Relaxed point defects in La2ZnO4 (Pnma)

Each is one defect in a periodic cell, named by the atoms that it adds and removes. Nearby atoms may have rearranged, and its site needn't be the most stable one. Unless it was free, the lattice is the bulk crystal's, which may come from another functional.

Zn in place of one O atom (La24O47Zn13, charge +4), relaxed in r2SCAN:
84
Lattice="0 0 11.0442 11.3891 0 0 0 11.5047 0" pbc="T T T"
O 2.915 0.899 0.422
O 2.834 4.771 0.431
O 2.826 8.773 0.492
La 4.419 2.902 0.997
La 4.363 6.707 0.996
La 4.506 10.556 0.961
O 5.934 0.997 1.111
O 5.883 8.6 1.123
O 5.857 4.815 1.181
Zn 9.225 2.876 1.32
Zn 9.179 6.693 1.315
Zn 9.25 10.593 1.272
La 1.102 1.015 1.851
O 10.972 6.733 1.95
O 10.946 2.793 2.127
La 1.031 8.575 2.064
La 1.083 4.793 2.172
O 10.931 10.659 2.163
O 2.404 2.787 2.646
O 2.417 6.745 2.641
O 8.092 10.517 2.778
O 8.153 2.96 2.885
O 8.177 6.699 2.91
O 2.261 10.789 3.047
La 6.787 1.03 3.289
La 6.726 8.566 3.309
La 6.716 4.825 3.388
O 5.333 10.577 3.376
O 5.251 2.868 3.518
O 5.212 6.728 3.54
Zn 3.499 2.821 4.199
Zn 3.456 6.75 4.234
Zn 3.806 10.681 4.306
O 0.156 4.819 4.362
O 0.296 8.679 4.359
La 9.74 10.448 4.437
La 9.966 3.031 4.53
La 10.104 6.711 4.508
Zn 1.257 10.381 4.625
O 8.624 0.962 5.041
O 8.59 4.817 5.122
O 8.515 8.621 5.096
O 2.822 2.831 5.923
O 2.844 10.525 5.881
O 2.784 6.733 5.964
O 0.044 10.79 6.179
O 11.215 2.82 6.63
La 1.303 4.78 6.559
Zn 7.855 0.973 6.742
O 11.196 6.708 6.724
La 1.428 1.097 6.814
Zn 7.864 4.833 6.828
La 1.332 8.468 6.757
Zn 7.829 8.587 6.821
O 6.103 0.941 7.393
O 6.097 4.815 7.44
O 6.089 8.609 7.494
La 4.672 2.902 7.644
La 4.609 6.686 7.693
La 4.664 10.524 7.706
O 3.285 0.955 8.233
O 3.202 4.759 8.16
O 3.214 8.634 8.243
O 8.93 0.953 8.307
O 8.955 8.646 8.335
O 8.908 4.805 8.402
La 10.262 2.9 8.88
La 10.23 10.565 8.86
La 10.292 6.688 8.953
O 0.436 0.94 9.136
O 0.394 4.762 9.077
O 0.402 8.692 9.096
Zn 2.165 4.758 9.749
Zn 2.215 0.911 9.774
Zn 2.161 8.727 9.815
O 5.541 2.89 9.852
O 5.507 6.704 9.879
O 5.564 10.552 9.88
La 7.027 0.994 9.987
La 7.001 4.807 10.05
La 7.016 8.595 10.014
O 8.571 2.862 10.644
O 8.526 6.724 10.637
O 8.633 10.563 10.586

Zn in place of one O atom (La24O47Zn13, charge -2), loosely relaxed in r2SCAN:
84
Lattice="0 0 11.0442 11.3891 0 0 0 11.5047 0" pbc="T T T"
O 2.932 4.94 0.457
O 2.965 8.464 0.472
La 4.427 2.977 0.978
La 4.389 6.71 1.007
La 4.422 10.463 0.989
O 5.818 0.965 1.18
O 5.956 4.756 1.187
O 5.946 8.672 1.193
Zn 9.236 2.881 1.33
Zn 9.254 6.716 1.274
Zn 9.235 10.55 1.321
O 11.039 6.729 1.883
O 11 2.891 1.992
O 10.978 10.566 2.031
La 1.152 4.815 2.093
La 1.156 8.65 2.083
La 1.056 0.977 2.207
O 2.543 2.82 2.604
O 2.536 10.62 2.61
O 2.483 6.722 2.714
O 8.191 2.864 2.904
O 8.216 6.717 2.858
O 8.177 10.57 2.894
La 6.767 0.968 3.391
La 6.813 4.803 3.401
La 6.812 8.629 3.4
O 5.318 2.91 3.636
O 5.312 10.528 3.613
O 5.337 6.717 3.656
Zn 3.528 2.863 4.24
Zn 3.528 10.566 4.24
O 0.228 4.776 4.328
Zn 3.552 6.739 4.263
O 0.22 8.646 4.324
O 0.2 0.972 4.375
La 10.115 2.889 4.544
La 10.164 6.71 4.457
La 10.115 10.548 4.525
O 8.549 0.964 5.141
O 8.596 4.805 5.113
O 8.601 8.629 5.107
O 2.805 2.878 5.938
O 2.803 6.747 5.943
O 2.809 10.56 5.938
La 1.316 4.813 6.621
O 11.17 6.686 6.614
La 1.303 8.607 6.613
La 1.315 0.951 6.681
O 11.193 2.875 6.727
O 11.186 10.54 6.704
Zn 7.842 4.757 6.803
Zn 7.837 8.664 6.792
Zn 7.847 0.967 6.856
O 6.074 8.697 7.439
O 6.076 0.981 7.524
O 6.081 4.797 7.455
La 4.566 6.753 7.705
La 4.514 2.917 7.756
La 4.507 10.57 7.767
O 3.214 4.93 8.144
O 3.17 0.968 8.222
O 3.194 8.609 8.22
O 8.916 0.942 8.423
O 8.886 4.702 8.381
O 8.863 8.638 8.382
La 10.3 6.666 8.852
O 0.359 8.441 8.945
La 10.345 10.483 8.912
La 10.387 2.867 8.962
O 0.422 0.915 9.12
O 0.384 4.871 9.071
Zn 2.19 4.293 9.739
Zn 2.072 9.033 9.789
Zn 2.302 1.958 9.874
O 5.586 2.894 9.901
O 5.586 6.718 9.879
O 5.557 10.544 9.913
La 7.023 0.963 10.011
La 7.036 4.8 9.992
La 7.023 8.623 10.001
Zn 1.775 11.301 10.276
O 8.534 6.703 10.625
O 8.556 2.864 10.667
O 8.546 10.533 10.66

Zn in place of one O atom (La24O47Zn13, charge -4), relaxed in r2SCAN:
84
Lattice="0 0 11.0442 11.3891 0 0 0 11.5047 0" pbc="T T T"
O 2.981 4.888 0.464
O 2.993 8.474 0.483
La 4.506 2.998 0.998
O 5.809 0.993 1.127
La 4.43 6.69 1.125
La 4.518 10.458 1.076
O 5.994 4.763 1.18
O 5.962 8.646 1.219
Zn 9.241 2.909 1.309
Zn 9.287 6.748 1.306
Zn 9.231 10.5 1.283
O 11.074 6.742 1.904
O 10.997 2.882 1.99
O 10.989 10.514 1.974
La 1.026 0.924 2.248
La 1.167 4.821 2.165
La 1.238 8.635 2.236
O 2.563 2.761 2.538
O 2.576 10.722 2.546
O 2.512 6.611 2.726
O 8.196 2.905 2.876
O 8.228 6.717 2.87
O 8.188 10.542 2.876
La 6.798 0.966 3.409
La 6.823 4.827 3.431
La 6.744 8.624 3.506
O 5.347 10.636 3.53
O 5.33 2.914 3.577
O 5.344 6.63 3.594
Zn 3.54 2.839 4.17
Zn 3.581 7.434 4.224
Zn 3.587 9.886 4.175
O 0.154 8.649 4.346
O 0.158 0.95 4.357
O 0.211 4.787 4.357
La 10.101 6.748 4.538
La 10.071 2.872 4.567
La 9.981 10.521 4.59
O 8.548 1.077 5.111
O 8.607 4.813 5.139
O 8.552 8.516 5.129
O 2.856 2.889 5.879
O 2.863 6.637 5.937
O 2.894 10.688 5.897
La 1.446 8.645 6.43
La 1.377 0.92 6.523
La 1.371 4.837 6.557
O 11.282 10.515 6.635
O 11.259 2.876 6.731
O 11.276 6.748 6.702
Zn 7.836 0.281 6.822
Zn 7.904 4.832 6.843
Zn 7.802 9.325 6.828
O 6.091 1.061 7.508
O 6.127 4.831 7.451
O 6.058 8.573 7.505
La 4.639 2.91 7.633
La 4.652 10.584 7.618
La 4.575 6.73 7.674
O 3.207 1.022 8.167
O 3.228 4.798 8.201
O 3.192 8.667 8.182
O 8.89 1.08 8.381
O 8.961 4.793 8.407
O 8.866 8.495 8.363
La 10.12 10.506 8.688
La 10.35 2.862 8.906
La 10.377 6.748 8.911
O 0.404 0.813 9.051
O 0.433 4.837 9.163
O 0.383 8.712 9.202
Zn 2.308 1.887 9.675
Zn 2.212 4.336 9.819
Zn 2.215 8.81 9.83
La 7.006 0.987 9.926
O 5.573 2.935 9.862
O 5.556 6.695 9.902
La 6.996 8.601 9.936
O 5.539 10.549 9.858
La 7.054 4.83 9.997
Zn 1.579 11.176 10.171
O 8.553 2.897 10.646
O 8.522 10.547 10.614
O 8.564 6.709 10.651

Zn in place of one O atom (La24O47Zn13, charge +3, atomic moments summing to 0.6 μB), loosely relaxed in r2SCAN:
84
Lattice="0 0 11.0442 11.3891 0 0 0 11.5047 0" pbc="T T T"
O 2.934 4.776 0.422
O 2.934 8.644 0.421
La 4.396 6.711 1.039
O 5.788 0.958 1.238
La 4.507 3.004 1.179
O 5.943 4.79 1.173
O 5.943 8.63 1.173
La 4.507 10.417 1.178
Zn 9.223 6.712 1.277
Zn 9.183 2.954 1.352
Zn 9.182 10.468 1.352
O 11.023 6.711 1.848
O 10.951 2.911 1.992
O 10.951 10.512 1.992
La 1.096 4.806 2.13
La 1.096 8.616 2.128
La 0.926 0.959 2.205
O 2.503 2.739 2.53
O 2.504 10.683 2.529
O 2.496 6.711 2.645
O 8.13 2.855 2.914
O 8.221 6.711 2.886
O 8.129 10.565 2.914
La 6.821 4.826 3.438
La 6.821 8.594 3.437
La 6.766 0.958 3.507
O 5.3 6.71 3.576
O 5.271 10.487 3.648
O 5.271 2.933 3.65
Zn 3.452 2.808 4.175
Zn 3.528 6.711 4.241
Zn 3.451 10.613 4.175
O 0.181 0.958 4.346
O 0.222 4.789 4.345
O 0.225 8.636 4.345
La 10.06 2.902 4.529
La 10.138 6.714 4.499
La 10.06 10.52 4.53
O 8.584 0.959 5.142
O 8.598 4.815 5.124
O 8.596 8.609 5.125
O 2.791 2.825 5.898
O 2.822 6.711 5.949
O 2.791 10.596 5.898
La 1.246 0.96 6.506
La 1.29 4.803 6.555
La 1.288 8.62 6.556
O 11.187 2.859 6.716
O 11.202 6.712 6.727
O 11.188 10.564 6.718
Zn 7.837 0.959 6.84
Zn 7.907 4.835 6.828
Zn 7.906 8.587 6.83
O 5.978 0.959 7.194
La 4.656 2.959 7.415
La 4.654 10.465 7.418
O 6.121 4.806 7.47
O 6.119 8.618 7.471
La 4.57 6.712 7.678
O 3.24 4.742 8.146
O 3.239 8.682 8.145
O 3.183 0.96 8.255
O 8.837 0.959 8.446
O 8.902 4.828 8.432
O 8.901 8.593 8.432
La 10.279 2.922 8.901
La 10.276 10.499 8.901
La 10.354 6.711 8.952
O 0.429 4.763 9.132
O 0.428 8.658 9.135
O 0.259 0.958 9.276
Zn 1.988 0.959 9.784
Zn 4.409 0.96 9.777
O 5.37 2.636 9.833
Zn 2.221 4.737 9.754
Zn 2.22 8.685 9.754
O 5.37 10.788 9.834
O 5.509 6.711 9.871
La 7.003 4.836 9.997
La 7.003 8.587 9.997
La 7.242 0.959 10.207
O 8.456 6.712 10.628
O 8.495 2.93 10.676
O 8.493 10.493 10.677

Zn in place of one O atom (La24O47Zn13, charge -1, atomic moments summing to 0.5 μB), relaxed in r2SCAN:
84
Lattice="0 0 11.0442 11.3891 0 0 0 11.5047 0" pbc="T T T"
O 2.937 4.926 0.467
O 2.951 8.469 0.465
La 4.457 2.994 0.99
La 4.399 6.705 1.031
La 4.455 10.448 1.008
O 5.79 0.968 1.175
O 5.958 4.766 1.195
O 5.943 8.659 1.198
Zn 9.231 2.89 1.329
Zn 9.249 6.715 1.289
Zn 9.233 10.54 1.312
O 11.037 6.721 1.897
O 10.993 2.898 1.999
O 10.979 10.553 2.021
La 1.149 4.811 2.118
La 1.145 8.637 2.118
La 1.029 0.977 2.205
O 2.547 2.79 2.575
O 2.538 10.639 2.59
O 2.49 6.72 2.723
O 8.189 2.867 2.906
O 8.219 6.715 2.877
O 8.179 10.566 2.888
La 6.775 0.964 3.383
La 6.817 4.802 3.417
La 6.817 8.629 3.411
O 5.317 2.904 3.624
O 5.309 10.53 3.602
O 5.332 6.716 3.654
Zn 3.524 2.845 4.215
Zn 3.526 10.58 4.224
O 0.233 4.782 4.341
Zn 3.553 6.735 4.28
O 0.226 8.642 4.335
O 0.201 0.968 4.357
La 10.114 2.895 4.541
La 10.163 6.713 4.485
La 10.106 10.537 4.518
O 8.557 0.964 5.134
O 8.605 4.804 5.121
O 8.6 8.628 5.118
O 2.816 2.882 5.92
O 2.813 10.562 5.927
O 2.808 6.74 5.965
La 1.309 0.954 6.612
La 1.317 4.806 6.609
La 1.301 8.613 6.596
O 11.204 2.868 6.734
O 11.188 6.695 6.658
O 11.188 10.545 6.698
Zn 7.847 0.978 6.841
Zn 7.855 4.778 6.812
Zn 7.83 8.642 6.799
O 6.079 0.985 7.51
O 6.089 4.815 7.453
O 6.069 8.683 7.455
La 4.564 2.924 7.704
La 4.557 6.744 7.729
La 4.53 10.578 7.748
O 3.168 0.989 8.2
O 3.213 4.881 8.173
O 3.19 8.637 8.219
O 8.904 0.956 8.417
O 8.901 4.727 8.39
O 8.868 8.621 8.382
La 10.319 6.677 8.89
La 10.281 10.495 8.881
La 10.362 2.87 8.955
O 0.365 8.514 9.011
O 0.431 0.892 9.104
O 0.397 4.846 9.099
Zn 2.283 1.968 9.744
Zn 2.191 4.344 9.788
Zn 2.108 8.939 9.816
O 5.574 2.902 9.884
O 5.574 6.718 9.894
O 5.541 10.546 9.907
La 7.006 0.968 10.02
La 7.037 4.805 10.003
La 7.017 8.625 10.009
Zn 1.75 11.273 10.207
O 8.535 6.708 10.635
O 8.55 2.865 10.665
O 8.534 10.542 10.654

Zn in place of one O atom (La24O47Zn13, charge -5, atomic moments summing to 0.5 μB), loosely relaxed in r2SCAN:
84
Lattice="0 0 11.0442 11.3891 0 0 0 11.5047 0" pbc="T T T"
O 2.966 4.899 0.451
O 2.976 8.455 0.463
La 4.471 2.984 0.985
O 5.833 0.988 1.136
La 4.41 6.698 1.1
La 4.49 10.47 1.059
O 5.979 4.753 1.168
O 5.954 8.661 1.223
Zn 9.248 2.909 1.303
Zn 9.286 6.742 1.288
Zn 9.235 10.506 1.309
O 11.071 6.755 1.893
O 11.006 2.877 1.971
O 10.979 10.529 2.027
La 1.168 4.825 2.138
La 1.256 8.65 2.235
La 1.048 0.934 2.263
O 2.558 2.791 2.567
O 2.575 10.711 2.559
O 2.504 6.613 2.722
O 8.217 6.721 2.845
O 8.2 2.907 2.866
O 8.179 10.542 2.893
La 6.802 0.972 3.418
La 6.815 4.828 3.407
La 6.734 8.621 3.513
O 5.346 10.643 3.533
O 5.331 2.914 3.591
O 5.343 6.624 3.601
Zn 3.546 2.851 4.193
Zn 3.57 7.437 4.22
Zn 3.586 9.883 4.196
O 0.222 4.779 4.334
O 0.17 0.954 4.378
O 0.156 8.653 4.357
La 10.104 6.743 4.502
La 10.082 2.873 4.565
La 9.985 10.528 4.609
O 8.559 1.094 5.113
O 8.593 4.81 5.117
O 8.561 8.509 5.125
O 2.858 2.886 5.903
O 2.845 6.651 5.932
O 2.884 10.69 5.905
La 1.433 8.627 6.494
La 1.394 0.923 6.575
La 1.379 4.838 6.563
O 11.239 6.703 6.633
O 11.25 2.882 6.718
O 11.282 10.529 6.661
Zn 7.848 0.289 6.831
Zn 7.856 4.787 6.808
Zn 7.825 9.345 6.831
O 6.095 4.814 7.448
O 6.103 1.085 7.529
O 6.081 8.581 7.507
La 4.648 10.588 7.623
La 4.59 2.914 7.7
La 4.567 6.749 7.671
O 3.223 0.976 8.196
O 3.228 4.87 8.187
O 3.221 8.682 8.2
O 8.926 1.046 8.397
O 8.918 4.744 8.37
O 8.866 8.527 8.381
La 10.198 10.484 8.745
La 10.338 6.704 8.843
La 10.375 2.858 8.906
O 0.4 8.531 8.96
O 0.431 0.86 9.081
O 0.415 4.857 9.122
Zn 2.326 1.891 9.745
Zn 2.201 4.281 9.775
Zn 2.133 8.928 9.808
La 7.038 0.981 9.917
O 5.586 2.923 9.886
O 5.565 6.699 9.899
La 7.005 8.603 9.927
O 5.565 10.556 9.866
La 7.046 4.827 9.981
Zn 1.617 11.233 10.278
O 8.559 2.902 10.642
O 8.561 6.687 10.636
O 8.543 10.535 10.637

Zn in place of one La atom (La23O48Zn13, charge -1), loosely relaxed in r2SCAN:
84
Lattice="0 0 11.0442 11.3891 0 0 0 11.5047 0" pbc="T T T"
O 2.941 0.959 0.367
O 2.904 4.819 0.449
O 2.907 8.604 0.451
La 4.422 2.853 0.992
La 4.433 6.712 1.036
La 4.424 10.569 0.991
O 5.953 0.959 1.13
O 5.923 4.808 1.172
O 5.925 8.612 1.172
Zn 9.234 2.897 1.255
Zn 9.232 6.71 1.282
Zn 9.234 10.526 1.255
O 11.01 6.711 1.926
O 10.982 10.49 1.948
La 1.081 0.959 1.959
O 10.981 2.934 1.953
La 1.133 4.803 2.168
La 1.132 8.62 2.164
O 2.474 2.835 2.587
O 2.473 10.591 2.582
O 2.523 6.712 2.699
O 8.208 2.889 2.852
O 8.205 6.709 2.876
O 8.21 10.534 2.852
La 6.805 0.958 3.338
La 6.793 4.788 3.369
La 6.797 8.634 3.368
O 5.316 2.848 3.474
O 5.316 10.573 3.467
O 5.316 6.713 3.644
Zn 3.532 2.926 4.144
Zn 3.531 10.486 4.135
O 0.148 0.959 4.264
Zn 3.541 6.714 4.302
La 10.094 2.898 4.425
O 0.186 4.785 4.364
O 0.19 8.638 4.363
La 10.097 10.524 4.424
La 10.118 6.714 4.529
O 8.605 0.958 5.092
O 8.577 4.777 5.115
O 8.577 8.649 5.115
O 3.075 10.087 5.845
O 3.055 3.299 5.853
O 2.774 6.705 5.981
Zn 0.392 0.962 6.245
La 1.337 4.74 6.56
La 1.336 8.674 6.563
O 11.266 2.711 6.728
O 11.192 6.709 6.703
O 11.279 10.713 6.727
Zn 7.858 0.957 6.787
Zn 7.849 4.757 6.817
Zn 7.847 8.665 6.817
O 6.081 0.956 7.413
O 6.089 4.788 7.483
O 6.089 8.629 7.489
La 4.512 2.851 7.667
La 4.577 6.707 7.67
La 4.513 10.565 7.668
O 3.185 0.954 8.241
O 3.19 4.821 8.248
O 3.191 8.594 8.249
O 8.939 0.957 8.352
O 8.924 4.759 8.38
O 8.924 8.665 8.379
La 10.284 6.714 8.883
La 10.336 2.835 8.973
La 10.339 10.584 8.969
O 0.38 4.785 9.168
O 0.382 8.636 9.172
Zn 2.059 0.955 9.706
Zn 2.148 4.824 9.811
Zn 2.152 8.597 9.813
O 0.194 0.958 9.915
O 5.524 2.882 9.87
O 5.503 6.71 9.874
O 5.524 10.54 9.871
La 6.979 0.958 9.966
La 6.983 4.785 9.989
La 6.984 8.638 9.989
O 8.508 2.869 10.611
O 8.517 6.71 10.623
O 8.51 10.554 10.609
